Relaxed surfaces of Ca3MgNaOs2Si2 (P4/nmm)

Miller indices refer to the conventional cell with roughly a = 4.2 Å, c = 25.4 Å. A slab's termination, or an adsorbate's site, needn't be the most stable one. Unless it was free, the lattice is the bulk crystal's, which may come from another functional.

A (001) slab (6 Ca, 2 Mg, 2 Na, 4 Os and 4 Si atoms), relaxed in r2SCAN+rVV10:
18
Lattice="4.1578 0 0 0 4.1578 0 0 0 38.5695" pbc="T T F"
Ca 3.118 3.118 7.473
Si 1.039 1.039 8.524
Os 3.118 1.039 9.713
Os 1.039 3.118 9.713
Si 3.118 3.118 10.895
Ca 1.039 1.039 12.017
Mg 3.118 3.118 13.928
Ca 1.039 1.039 15.87
Na 3.118 3.118 18.31
Na 1.039 1.039 20.26
Ca 3.118 3.118 22.7
Mg 1.039 1.039 24.642
Ca 3.118 3.118 26.552
Si 1.039 1.039 27.674
Os 3.118 1.039 28.857
Os 1.039 3.118 28.857
Si 3.118 3.118 30.045
Ca 1.039 1.039 31.097

A (103) slab (18 Ca, 6 Mg, 6 Na, 12 Os and 12 Si atoms), relaxed in r2SCAN+rVV10:
54
Lattice="4.1578 0 0 0 28.8197 0 0 0 29.3707" pbc="T T F"
Ca 1.039 18.162 7.634
Os 3.118 20.034 8.638
Mg 3.118 15.373 8.807
Si 1.039 21.064 9.043
Ca 1.039 12.72 9.729
Si 3.118 18.044 9.95
Ca 1.039 24.268 10.292
Na 3.118 9.492 10.393
Os 1.039 19.115 10.472
Na 1.039 6.489 11.194
Ca 3.118 21.119 11.343
Ca 1.039 16.171 11.378
Os 3.118 26.062 11.515
Si 1.039 27.073 11.957
Os 3.118 18.203 12.329
Mg 3.118 13.571 12.376
Ca 3.118 3.543 12.667
Si 3.118 24.018 12.709
Si 1.039 19.265 12.865
Mg 1.039 0.796 13.32
Ca 1.039 10.865 13.296
Os 1.039 25.066 13.275
Si 3.118 16.241 13.707
Na 3.118 7.567 13.874
Os 1.039 17.295 14.246
Ca 1.039 22.201 14.201
Ca 3.118 27.111 14.311
Ca 1.039 14.333 15.06
Os 3.118 24.149 15.125
Ca 3.118 19.243 15.17
Na 1.039 5.057 15.497
Si 1.039 25.203 15.664
Ca 3.118 1.759 16.074
Mg 3.118 11.828 16.051
Os 3.118 16.378 16.096
Si 3.118 22.179 16.505
Ca 1.039 9.081 16.704
Si 1.039 17.426 16.662
Os 1.039 23.241 17.042
Mg 1.039 27.873 16.995
Si 3.118 14.371 17.414
Os 1.039 15.382 17.856
Ca 1.039 20.324 18.028
Ca 3.118 25.273 17.993
Na 3.118 6.135 18.177
Os 3.118 22.328 18.899
Na 1.039 3.132 18.978
Ca 3.118 17.176 19.078
Si 1.039 23.399 19.421
Ca 3.118 28.724 19.641
Si 3.118 20.38 20.328
Mg 1.039 26.071 20.564
Os 1.039 21.41 20.733
Ca 3.118 23.282 21.736

A (103) slab (30 Ca, 10 Mg, 10 Na, 20 Os and 20 Si atoms), relaxed in r2SCAN+rVV10:
90
Lattice="4.1578 0 0 0 28.8197 0 0 0 36.8671" pbc="T T F"
Ca 1.039 18.26 7.611
Mg 3.118 15.421 8.716
Os 3.118 20.115 8.667
Si 1.039 21.136 9.1
Ca 1.039 12.742 9.629
Si 3.118 18.091 9.92
Na 3.118 9.548 10.34
Ca 1.039 24.296 10.358
Os 1.039 19.154 10.469
Ca 1.039 16.169 11.282
Na 1.039 6.639 11.423
Ca 3.118 21.139 11.409
Os 3.118 26.086 11.58
Si 1.039 27.107 11.997
Mg 3.118 13.535 12.275
Os 3.118 18.198 12.3
Ca 3.118 3.505 12.495
Si 3.118 24.061 12.804
Si 1.039 19.262 12.867
Mg 1.039 0.843 13.327
Ca 1.039 10.823 13.27
Os 1.039 25.128 13.35
Si 3.118 16.193 13.622
Na 3.118 7.681 14.097
Os 1.039 17.243 14.165
Ca 1.039 22.27 14.281
Ca 3.118 27.185 14.371
Ca 1.039 14.243 14.995
Ca 3.118 19.237 15.143
Na 1.039 5.021 15.24
Os 3.118 24.237 15.219
Si 1.039 25.297 15.742
Ca 3.118 1.849 16.02
Mg 3.118 11.611 16.048
Os 3.118 16.311 16.006
Si 1.039 17.393 16.556
Si 3.118 22.27 16.6
Ca 1.039 8.965 17.068
Os 1.039 23.354 17.126
Mg 1.039 28.028 17.062
Si 3.118 14.328 17.352
Na 3.118 5.866 17.931
Os 1.039 15.384 17.876
Ca 1.039 20.451 18.032
Ca 3.118 25.429 18.099
Ca 1.039 12.416 18.768
Ca 3.118 17.394 18.835
Na 1.039 3.16 18.936
Os 3.118 22.46 18.991
Si 1.039 23.517 19.515
Os 3.118 14.491 19.741
Ca 3.118 0.06 19.799
Mg 3.118 9.817 19.805
Si 1.039 15.575 20.267
Si 3.118 20.451 20.311
Ca 1.039 7.176 20.847
Mg 1.039 26.234 20.819
Os 1.039 21.533 20.861
Si 3.118 12.547 21.125
Na 3.118 4.005 21.627
Os 1.039 13.608 21.648
Ca 1.039 18.607 21.724
Ca 3.118 23.602 21.872
Ca 1.039 10.66 22.496
Ca 3.118 15.575 22.586
Os 3.118 20.601 22.702
Na 1.039 1.344 22.77
Si 1.039 21.652 23.245
Mg 3.118 8.182 23.54
Os 3.118 12.717 23.517
Ca 3.118 27.022 23.597
Si 3.118 18.583 24
Si 1.039 13.784 24.063
Ca 1.039 5.52 24.372
Os 1.039 19.647 24.567
Mg 1.039 24.31 24.592
Si 3.118 10.738 24.87
Os 1.039 11.759 25.287
Na 3.118 2.386 25.444
Ca 1.039 16.705 25.458
Ca 3.118 21.675 25.585
Os 3.118 18.691 26.398
Ca 3.118 13.549 26.509
Na 1.039 28.297 26.527
Si 1.039 19.754 26.948
Ca 3.118 25.102 27.238
Si 3.118 16.709 27.767
Os 1.039 17.73 28.2
Mg 1.039 22.424 28.151
Ca 3.118 19.585 29.256

A (112) slab (24 Ca, 8 Mg, 8 Na, 16 Os and 16 Si atoms), relaxed in r2SCAN+rVV10:
72
Lattice="5.88 0 0 0 26.6377 0 0 0 27.3166" pbc="T T F"
Si 0 4.082 7.75
Ca 2.94 5.172 7.812
Mg 0 6.977 8.477
Os 1.619 2.708 8.782
Os 4.261 2.708 8.782
Ca 0 24.494 8.85
Ca 2.94 8.906 8.918
Si 2.94 23.465 8.998
Na 0 11.252 9.089
Ca 2.94 0.125 9.504
Na 2.94 13.333 9.553
Si 0 1.194 9.781
Os 1.303 22.133 10.084
Os 4.577 22.133 10.084
Ca 0 15.597 10.302
Si 2.94 3.597 10.553
Mg 2.94 17.582 10.743
Ca 0 4.55 10.776
Ca 0 19.506 10.896
Mg 2.94 6.407 11.122
Si 2.94 20.642 11.109
Os 1.461 1.998 11.546
Os 4.419 1.998 11.546
Ca 0 8.342 11.62
Si 0 23.055 11.863
Na 2.94 10.783 12.025
Ca 2.94 23.899 12.003
Na 0 12.572 12.356
Ca 0 26.181 12.446
Si 2.94 0.51 12.712
Os 1.482 21.432 12.866
Os 4.398 21.432 12.866
Ca 2.94 15.013 12.98
Si 0 2.78 13.279
Mg 0 17.03 13.313
Ca 2.94 3.852 13.539
Ca 2.94 18.891 13.778
Mg 0 5.714 14.003
Si 0 19.964 14.038
Ca 2.94 7.731 14.336
Os 1.482 1.312 14.451
Os 4.398 1.312 14.451
Si 2.94 22.234 14.604
Ca 0 23.2 14.87
Na 0 10.172 14.96
Na 2.94 11.961 15.292
Ca 2.94 25.482 15.313
Si 0 26.326 15.454
Ca 0 14.402 15.697
Os 1.461 20.746 15.771
Os 4.419 20.746 15.771
Si 2.94 2.102 16.208
Mg 2.94 16.337 16.195
Ca 0 3.237 16.421
Ca 0 18.194 16.541
Mg 2.94 5.162 16.573
Si 2.94 19.147 16.764
Ca 0 7.147 17.015
Os 1.303 0.61 17.233
Os 4.577 0.61 17.233
Si 0 21.55 17.536
Na 2.94 9.411 17.763
Ca 2.94 22.619 17.812
Na 0 11.492 18.227
Si 2.94 25.917 18.318
Ca 2.94 13.838 18.399
Os 1.619 20.036 18.535
Os 4.261 20.036 18.535
Ca 0 24.887 18.467
Mg 0 15.767 18.84
Ca 2.94 17.571 19.505
Si 0 18.662 19.566

A (001) slab (6 Ca, 2 Mg, 2 Na, 4 Os and 4 Si atoms), relaxed in r2SCAN+rVV10:
18
Lattice="4.1578 0 0 0 4.1578 0 0 0 39.0446" pbc="T T F"
Na 1.039 1.039 7.422
Ca 3.118 3.118 9.948
Mg 1.039 1.039 11.881
Ca 3.118 3.118 13.773
Si 1.039 1.039 14.906
Os 3.118 1.039 16.089
Os 1.039 3.118 16.089
Si 3.118 3.118 17.3
Ca 1.039 1.039 18.315
Ca 3.118 3.118 20.729
Si 1.039 1.039 21.745
Os 3.118 1.039 22.956
Os 1.039 3.118 22.956
Si 3.118 3.118 24.139
Ca 1.039 1.039 25.271
Mg 3.118 3.118 27.163
Ca 1.039 1.039 29.096
Na 3.118 3.118 31.622

A (115) slab (24 Ca, 8 Mg, 8 Na, 16 Os and 16 Si atoms), relaxed in r2SCAN+rVV10 with the first 32 atoms held:
72
Lattice="5.88 0 0 2.94 29.851 0 0 0 27.0148" pbc="T T F"
Na 2.94 8.538 11.43
Ca 2.94 20.83 11.629
Ca 5.88 3.271 11.828
Os 4.41 18.167 11.811
Os 7.35 18.167 11.811
Si 2.94 27.359 11.945
Ca 2.94 15.433 11.954
Si 5.88 16.417 12.51
Ca 5.88 28.343 12.502
Ca 5.88 10.654 12.628
Os 4.41 25.609 12.645
Os 7.35 25.609 12.645
Ca 5.88 22.946 12.827
Na 2.94 5.388 13.026
Si 2.94 23.834 13.329
Mg 5.88 0.141 13.435
Mg 2.94 12.337 13.58
Si 2.94 18.494 13.686
Na 5.88 7.09 13.989
Ca 5.88 19.382 14.188
Ca 2.94 1.824 14.387
Os 4.41 16.719 14.37
Os 7.35 16.719 14.37
Ca 5.88 13.985 14.512
Si 5.88 25.911 14.504
Si 2.94 14.969 15.069
Ca 2.94 26.896 15.061
Ca 2.94 9.206 15.186
Os 4.41 24.162 15.203
Os 7.35 24.162 15.203
Ca 2.94 21.498 15.385
Na 5.88 3.94 15.585
Ca 5.88 13.395 7.739
Mg 2.94 15.157 8.672
Si 2.94 21.238 8.668
Na 5.88 9.862 8.892
Ca 5.88 22.286 8.887
Os 4.576 19.65 9.338
Os 7.184 19.65 9.338
Ca 5.88 16.898 9.367
Si 5.88 28.597 9.449
Si 2.94 17.93 9.91
Ca 2.94 29.625 9.863
Ca 2.94 12.062 10.112
Os 4.295 26.978 10.077
Os 7.465 26.978 10.077
Ca 2.94 24.317 10.172
Na 5.88 6.779 10.533
Si 5.88 25.277 10.735
Mg 2.94 1.433 10.948
Mg 5.88 13.833 11.037
Si 5.88 20.031 11.303
Si 5.88 22.297 15.712
Mg 5.88 28.496 15.978
Mg 5.88 11.044 16.067
Si 5.88 17.051 16.28
Na 2.94 5.698 16.482
Ca 2.94 18.012 16.842
Ca 5.88 0.415 16.903
Os 1.585 15.351 16.937
Os 4.295 15.351 16.937
Si 2.94 24.399 17.104
Ca 2.94 12.704 17.151
Si 5.88 13.732 17.566
Ca 5.88 25.431 17.648
Os 4.576 22.679 17.677
Os 7.184 22.679 17.677
Na 2.94 2.616 18.123
Ca 5.88 20.042 18.127
Si 2.94 21.09 18.347
Mg 2.94 27.171 18.343
Ca 5.88 28.934 19.275

A (213) slab (36 Ca, 12 Mg, 12 Na, 24 Os and 24 Si atoms), relaxed in r2SCAN+rVV10:
108
Lattice="9.2971 0 0 -1.8594 26.5727 0 0 0 25.6165" pbc="T T F"
Ca 4.114 2.404 7.404
Ca 6.894 6.671 7.626
Na 3.14 15.506 7.712
Os 4.456 24.392 7.921
Si -0.617 23.127 8.041
Si 2.41 25.717 8.211
Si 6.83 3.552 8.321
Os 2.587 4.815 8.27
Ca 5.855 18.335 8.342
Mg 0.285 8.994 8.418
Os 6.844 24.416 8.639
Si 0.53 6.088 8.704
Mg -0.578 20.349 8.741
Ca 7.027 0.387 8.785
Ca 3.137 11.243 8.757
Na 6.117 13.699 8.815
Ca 2.321 22.417 8.802
Os 4.98 4.854 8.919
Ca 0.513 2.89 8.951
Na -0.449 16.097 9.144
Os 0.475 24.787 9.282
Ca 3.275 7.411 9.411
Os 7.926 5.063 9.781
Mg 6.195 9.451 9.812
Si 5.105 23.368 9.931
Si -1.415 26.137 9.942
Ca 2.284 18.526 10.08
Si 3.199 3.82 10.28
Os 3.31 24.937 10.287
Si 6.038 6.409 10.479
Ca -0.431 11.585 10.537
Mg 5.08 20.682 10.565
Ca 3.267 0.718 10.732
Os 1.363 5.279 10.771
Na 2.249 14.273 10.793
Ca -1.371 22.71 10.956
Na 5.095 16.22 11.216
Os 6.048 25.148 11.235
Ca 6.021 3.178 11.267
Ca -0.484 7.714 11.302
Si 1.395 24.03 11.4
Os 4.171 5.5 11.684
Mg 2.326 9.808 11.715
Ca 7.871 18.871 11.688
Si 8.815 4.343 11.933
Si 4.194 26.532 11.859
Ca 5.117 11.984 12.063
Mg 1.423 21.102 12.06
Os -0.463 25.388 12.067
Si 2.299 6.836 12.331
Ca 8.874 1.145 12.438
Na 7.941 14.665 12.351
Os 6.961 5.708 12.586
Ca 4.134 23.124 12.726
Ca 5.163 8.133 12.891
Os 2.336 25.549 13.031
Ca 2.283 3.539 13.179
Na 1.356 16.592 13.265
Si 6.999 24.421 13.285
Os 0.463 5.869 13.55
Mg 7.874 10.154 13.556
Ca 4.18 19.273 13.553
Si 2.342 0.341 13.684
Si 5.103 4.725 13.757
Ca 1.426 12.386 13.929
Mg 6.971 21.449 13.902
Os 5.126 25.757 13.933
Si 7.902 7.227 14.217
Ca 5.136 1.506 14.35
Ca 0.484 23.543 14.314
Os 3.249 6.108 14.382
Na 4.202 15.037 14.401
Ca 1.371 8.547 14.66
Na 7.048 16.983 14.823
Os -1.363 25.978 14.845
Ca 7.889 3.966 14.884
Mg 4.217 10.575 15.051
Ca 0.431 19.672 15.08
Si 3.26 24.847 15.137
Si 7.957 0.864 15.337
Os 5.987 6.32 15.33
Ca 7.013 12.731 15.536
Si 1.415 5.119 15.675
Si 4.192 7.889 15.686
Mg 3.102 21.806 15.804
Os 1.371 26.193 15.835
Ca 6.022 23.846 16.205
Os 8.822 6.47 16.335
Na 0.449 15.159 16.472
Ca 1.346 1.794 16.665
Os 4.317 26.403 16.697
Ca 4.129 4.297 16.832
Ca 6.976 8.84 16.815
Na 3.18 17.558 16.801
Mg 0.578 10.908 16.876
Ca 6.16 20.014 16.86
Si -0.53 25.169 16.913
Os 2.453 6.841 16.977
Mg -0.285 22.263 17.198
Si 4.327 1.132 17.295
Ca 3.442 12.922 17.275
Os 6.71 26.442 17.347
Si 6.887 5.54 17.405
Si 0.617 8.129 17.575
Os 4.842 6.865 17.696
Na 6.157 15.751 17.905
Ca 2.403 24.585 17.99
Ca 7.042 2.281 18.213

A (104) slab (18 Ca, 6 Mg, 6 Na, 12 Os and 12 Si atoms), relaxed in r2SCAN+rVV10 with the first 24 atoms held:
54
Lattice="4.1578 0 0 0 30.8478 0 0 0 27.6175" pbc="T T F"
Os 1.039 15.058 11.647
Ca 3.118 30.511 11.666
Os 1.039 23.101 11.859
Ca 1.039 11.992 12.153
Ca 1.039 20.103 12.408
Mg 1.039 27.762 12.374
Ca 3.118 16.935 12.849
Mg 3.118 9.276 12.883
Ca 3.118 25.046 13.104
Os 3.118 13.937 13.398
Ca 1.039 6.527 13.591
Os 3.118 21.98 13.61
Na 3.118 3.358 14.031
Si 1.039 14.955 14.049
Si 1.039 22.972 14.245
Si 3.118 11.824 14.514
Na 1.039 0.59 14.727
Si 3.118 19.842 14.709
Os 1.039 12.816 15.149
Ca 3.118 28.269 15.167
Os 1.039 20.859 15.361
Ca 1.039 9.751 15.655
Ca 1.039 17.862 15.91
Mg 1.039 25.52 15.876
Si 3.118 16.494 7.585
Os 1.039 17.351 8.244
Ca 1.039 14.347 8.654
Ca 1.039 22.831 8.883
Ca 3.118 19.21 9.271
Mg 3.118 11.515 9.551
Os 3.118 16.219 9.937
Ca 1.039 8.789 10.176
Os 3.118 24.321 10.249
Na 3.118 5.629 10.541
Si 1.039 17.245 10.625
Si 1.039 25.283 10.813
Si 3.118 14.065 11.011
Na 1.039 2.802 11.211
Si 3.118 22.118 11.176
Mg 3.118 7.006 16.135
Ca 3.118 14.63 16.548
Ca 3.118 22.772 16.573
Os 3.118 11.666 16.847
Ca 1.039 4.443 16.925
Os 3.118 19.729 17.09
Na 3.118 1.24 17.532
Si 1.039 12.409 17.505
Si 1.039 20.716 17.746
Si 3.118 17.593 18.201
Na 1.039 29.165 18.237
Ca 3.118 25.964 18.617
Os 1.039 18.555 18.753
Mg 1.039 23.205 19.234
Ca 3.118 20.259 20.027

A (212) slab (36 Ca, 12 Mg, 12 Na, 24 Os and 24 Si atoms), relaxed in r2SCAN+rVV10:
108
Lattice="9.2971 0 0 1.8594 26.2454 0 0 0 26.1195" pbc="T T F"
Si 6.837 3.119 7.884
Os 2.604 4.434 7.924
Ca 5.958 21.537 7.906
Na 3.165 14.909 8.005
Ca 8.674 25.963 8.025
Si 0.53 5.658 8.335
Mg 9.462 8.477 8.283
Ca 0.453 2.418 8.454
Os 5.005 4.357 8.613
Os 4.449 23.977 8.614
Si 8.684 22.714 8.652
Ca 5.995 17.654 8.758
Ca 3.065 10.779 8.854
Na 6.145 13.034 8.995
Ca 3.299 6.91 9.109
Si 2.376 25.222 9.094
Mg 8.772 19.811 9.226
Os 7.921 4.63 9.338
Os 6.845 23.99 9.316
Ca 2.337 21.953 9.364
Na 8.924 15.355 9.578
Si 3.26 3.224 9.813
Mg 6.201 8.869 9.762
Ca 3.252 0.185 9.861
Si 6.052 5.916 10.108
Os 9.763 24.201 10.122
Os 1.433 4.723 10.333
Ca 2.338 17.947 10.326
Ca 8.864 10.931 10.64
Si 5.057 22.893 10.584
Ca 6.083 2.524 10.721
Si 7.881 25.495 10.937
Mg 5.085 20.056 10.983
Ca 8.855 7.087 11.089
Na 2.297 13.577 11.071
Os 3.223 24.321 11.134
Os 4.202 4.867 11.3
Si 8.834 3.678 11.388
Na 5.12 15.489 11.493
Ca 7.882 22.065 11.572
Mg 2.365 9.111 11.707
Ca 8.854 0.387 11.793
Si 2.33 6.144 12.049
Ca 7.899 18.171 12.076
Os 6.031 24.454 12.08
Os 6.983 5.011 12.17
Ca 5.121 11.234 12.217
Si 10.667 23.299 12.194
Ca 2.312 2.795 12.519
Mg 10.705 20.354 12.494
Ca 5.171 7.365 12.712
Na 7.92 13.831 12.68
Si 4.155 25.742 12.838
Os 8.822 24.595 12.974
Os 0.475 5.076 13.146
Si 5.142 3.929 13.282
Na 1.377 15.84 13.44
Ca 4.126 22.306 13.407
Ca 5.126 0.63 13.6
Mg 7.889 9.316 13.626
Si 7.928 6.371 13.925
Ca 4.176 18.437 13.902
Os 2.314 24.659 13.949
Os 3.266 5.216 14.04
Ca 1.398 11.499 14.044
Si 6.967 23.526 14.07
Ca 7.881 3.039 14.327
Mg 6.932 20.56 14.413
Ca 1.415 7.605 14.547
Na 4.177 14.182 14.627
Si 9.761 25.992 14.731
Os 5.095 24.804 14.82
Os 6.074 5.349 14.986
Na 7 16.093 15.049
Ca 9.739 22.584 15.03
Mg 4.212 9.615 15.136
Si 1.416 4.176 15.183
Ca 1.354 0.902 15.399
Si 4.24 6.777 15.536
Ca 9.73 18.74 15.479
Ca 6.959 11.724 15.793
Os 7.864 24.948 15.787
Os 8.831 5.469 15.998
Si 3.246 23.754 16.012
Si 4.178 0.201 16.306
Ca 4.186 3.24 16.258
Mg 3.096 20.802 16.358
Na 9.67 14.315 16.541
Os 2.452 5.68 16.804
Ca 6.96 7.717 16.755
Os 10.673 25.041 16.781
Mg 9.822 9.86 16.893
Si 6.921 4.448 17.026
Ca 5.998 22.761 17.01
Na 3.152 16.636 17.125
Ca 6.232 18.891 17.266
Ca 3.302 12.017 17.362
Os 4.848 5.694 17.506
Si 0.613 6.957 17.468
Os 4.293 25.313 17.506
Ca 6.985 1.007 17.666
Mg 9.132 21.194 17.837
Si 8.767 24.012 17.784
Ca 0.623 3.707 18.094
Na 6.132 14.761 18.115
Si 0.601 0.306 18.236
Ca 3.339 8.133 18.214
Os 6.693 25.237 18.196

A (210) slab (36 Ca, 12 Mg, 12 Na, 24 Os and 24 Si atoms), relaxed in r2SCAN+rVV10:
108
Lattice="9.2971 0 0 0 25.9806 0 0 0 25.2468" pbc="T T F"
Ca 6.82 1.452 7.388
Na 6.57 11.323 7.403
Ca 6.869 20.754 7.451
Si 6.808 24.021 7.598
Si 6.753 4.72 7.693
Os 2.527 3.506 7.794
Ca 6.938 16.507 7.799
Os 2.565 22.714 7.766
Mg 6.715 7.59 7.956
Ca 0.468 24.777 8.037
Ca 0.41 5.593 8.339
Si 0.52 2.232 8.363
Na 0.325 13.823 8.438
Si 0.529 21.523 8.375
Os 4.99 22.835 8.428
Os 4.942 3.523 8.478
Mg 0.301 18.598 8.577
Ca 0.312 9.531 8.814
Ca 3.27 1.154 9.193
Os 7.918 3.393 9.283
Na 3.299 11.76 9.282
Ca 3.295 20.406 9.268
Os 7.942 22.735 9.268
Ca 3.205 16.453 9.416
Si 3.22 24.064 9.531
Si 3.216 4.807 9.592
Mg 3.348 7.647 9.58
Si 6.003 2.209 10.208
Na 6.053 13.806 10.206
Mg 6.093 18.577 10.219
Si 6.036 21.563 10.199
Os 1.401 3.383 10.274
Os 1.388 22.697 10.254
Ca 6.051 24.915 10.377
Ca 6.04 5.68 10.532
Ca 6.055 9.558 10.673
Ca 8.86 1.157 11.153
Si 8.828 4.511 11.241
Ca 8.82 16.477 11.177
Ca 8.837 20.437 11.223
Os 4.188 22.686 11.236
Si 8.835 23.863 11.228
Os 4.17 3.381 11.255
Mg 8.846 7.476 11.323
Na 8.851 12.028 11.333
Na 2.376 13.866 11.981
Mg 2.347 18.496 11.988
Si 2.309 2.144 12.131
Os 6.968 3.311 12.137
Si 2.312 21.486 12.103
Os 6.973 22.653 12.13
Ca 2.316 24.85 12.22
Ca 2.297 5.635 12.3
Ca 2.291 9.527 12.342
Ca 5.146 16.453 12.905
Ca 5.141 20.346 12.947
Ca 5.122 1.131 13.027
Os 0.464 3.328 13.117
Si 5.125 4.495 13.143
Os 0.47 22.669 13.11
Si 5.129 23.837 13.115
Mg 5.091 7.484 13.259
Na 5.061 12.115 13.266
Na 7.884 13.953 13.913
Mg 7.889 18.504 13.923
Si 7.9 2.117 14.019
Os 3.25 3.295 14.011
Ca 7.898 5.544 14.024
Si 7.907 21.469 14.006
Os 3.268 22.6 13.992
Ca 7.915 9.503 14.07
Ca 7.874 24.823 14.094
Ca 1.383 16.423 14.574
Ca 1.398 20.301 14.714
Ca 1.387 1.065 14.87
Os 6.049 3.283 14.993
Si 1.402 4.417 15.048
Mg 1.345 7.403 15.027
Na 1.384 12.174 15.04
Os 6.037 22.598 14.973
Si 1.435 23.772 15.039
Si 4.217 1.916 15.716
Mg 4.09 18.334 15.667
Si 4.222 21.173 15.655
Ca 4.233 9.528 15.831
Os 8.792 3.246 15.978
Ca 4.143 5.574 15.978
Na 4.139 14.22 15.965
Os 8.816 22.588 15.963
Ca 4.168 24.827 16.053
Ca 7.126 16.45 16.433
Mg 7.137 7.383 16.67
Os 2.448 3.145 16.819
Na 7.113 12.157 16.809
Os 2.495 22.458 16.769
Si 6.908 4.457 16.872
Ca 7.028 20.387 16.908
Si 6.918 23.748 16.883
Ca 6.97 1.204 17.21
Mg 0.723 18.391 17.291
Ca 0.499 9.474 17.447
Os 4.872 3.267 17.48
Os 4.91 22.474 17.453
Si 0.63 1.96 17.648
Si 0.685 21.261 17.554
Ca 0.568 5.227 17.795
Na 0.868 14.658 17.844
Ca 0.617 24.529 17.858

A (101) slab (18 Ca, 6 Mg, 6 Na, 12 Os and 12 Si atoms), relaxed in r2SCAN+rVV10:
54
Lattice="4.1578 0 0 0 26.3112 0 0 0 27.7008" pbc="T T F"
Mg 3.118 17.761 7.836
Si 3.118 20.592 8.057
Ca 3.118 23.833 8.235
Os 1.039 21.673 8.268
Na 1.039 11.18 8.651
Si 3.118 0.86 8.959
Os 1.039 1.943 9.192
Ca 3.118 4.117 9.354
Ca 1.039 15.406 9.476
Ca 1.039 19.24 10.016
Os 3.118 21.492 10.286
Ca 3.118 8.194 10.356
Si 1.039 22.679 10.41
Ca 1.039 25.864 10.851
Na 3.118 12.664 11.141
Os 3.118 1.723 11.213
Si 1.039 2.904 11.367
Mg 1.039 5.808 11.818
Mg 3.118 17.094 11.772
Si 3.118 20.05 12.2
Os 1.039 21.224 12.34
Ca 3.118 23.363 12.645
Na 1.039 10.317 12.699
Si 3.118 0.272 13.12
Os 1.039 1.454 13.267
Ca 1.039 14.879 13.491
Ca 3.118 3.683 13.596
Ca 1.039 18.686 14.105
Ca 3.118 7.49 14.21
Os 3.118 20.915 14.434
Si 1.039 22.097 14.581
Na 3.118 12.052 15.001
Ca 1.039 25.317 15.056
Os 3.118 1.145 15.361
Si 1.039 2.319 15.5
Mg 1.039 5.275 15.929
Mg 3.118 16.561 15.883
Si 3.118 19.465 16.334
Os 1.039 20.646 16.488
Na 1.039 9.705 16.56
Ca 3.118 22.817 16.85
Ca 1.039 14.175 17.344
Si 3.118 26.001 17.291
Os 1.039 0.877 17.415
Ca 3.118 3.129 17.685
Ca 3.118 6.963 18.225
Ca 1.039 18.252 18.347
Os 3.118 20.426 18.509
Si 1.039 21.509 18.742
Na 3.118 11.189 19.049
Os 3.118 0.696 19.433
Ca 1.039 24.848 19.466
Si 1.039 1.777 19.643
Mg 1.039 4.608 19.865

A (113) slab (24 Ca, 8 Mg, 8 Na, 16 Os and 16 Si atoms), relaxed in r2SCAN+rVV10:
72
Lattice="5.88 0 0 2.94 27.4369 0 0 0 25.9678" pbc="T T F"
Na 5.88 13.723 7.723
Si 5.88 3.806 7.775
Ca 2.94 4.892 7.981
Si 5.88 23.91 8.211
Ca 2.94 24.952 8.165
Os 1.619 2.325 8.645
Os 4.261 2.325 8.645
Ca 2.94 15.96 8.696
Mg 5.88 6.619 8.852
Ca 5.88 27.115 9.086
Os 4.244 22.472 9.153
Os 7.516 22.472 9.153
Mg 5.88 17.884 9.302
Si 5.88 0.711 9.473
Ca 2.94 8.475 9.526
Ca 2.94 19.773 9.667
Na 5.88 10.696 9.766
Si 5.88 20.873 10.004
Na 2.94 12.624 10.287
Si 2.94 3.01 10.506
Ca 5.88 3.935 10.832
Si 2.94 23.182 11.025
Ca 5.88 15.057 11.227
Os 1.46 1.313 11.317
Os 4.42 1.313 11.317
Ca 5.88 24.007 11.252
Mg 2.94 5.733 11.403
Mg 2.94 17.04 11.816
Os 4.423 21.458 11.84
Os 7.337 21.458 11.84
Ca 2.94 26.211 11.938
Ca 5.88 7.611 12.132
Si 5.88 27.146 12.311
Ca 5.88 18.835 12.461
Si 2.94 19.871 12.842
Na 2.94 10.01 12.876
Si 5.88 1.895 13.126
Na 5.88 11.756 13.092
Ca 2.94 2.931 13.507
Si 5.88 22.058 13.657
Ca 2.94 14.155 13.836
Ca 2.94 22.992 14.03
Os 1.483 0.308 14.128
Os 4.397 0.308 14.128
Mg 5.88 4.727 14.152
Mg 5.88 16.033 14.565
Ca 2.94 6.71 14.741
Os 4.4 20.453 14.651
Os 7.36 20.453 14.651
Ca 5.88 25.196 14.716
Si 2.94 26.022 14.943
Ca 2.94 17.832 15.136
Si 5.88 18.756 15.461
Na 5.88 9.143 15.681
Si 2.94 0.894 15.964
Na 2.94 11.07 16.202
Ca 5.88 1.993 16.301
Ca 5.88 13.292 16.442
Si 2.94 21.056 16.495
Mg 2.94 3.882 16.666
Os 4.244 26.731 16.815
Os 7.516 26.731 16.815
Ca 5.88 22.088 16.882
Mg 2.94 15.148 17.116
Ca 5.88 5.806 17.271
Os 4.559 19.441 17.322
Os 7.201 19.441 17.322
Ca 2.94 24.252 17.803
Si 5.88 25.293 17.757
Ca 5.88 16.875 17.987
Na 2.94 8.044 18.245
Si 2.94 17.961 18.193
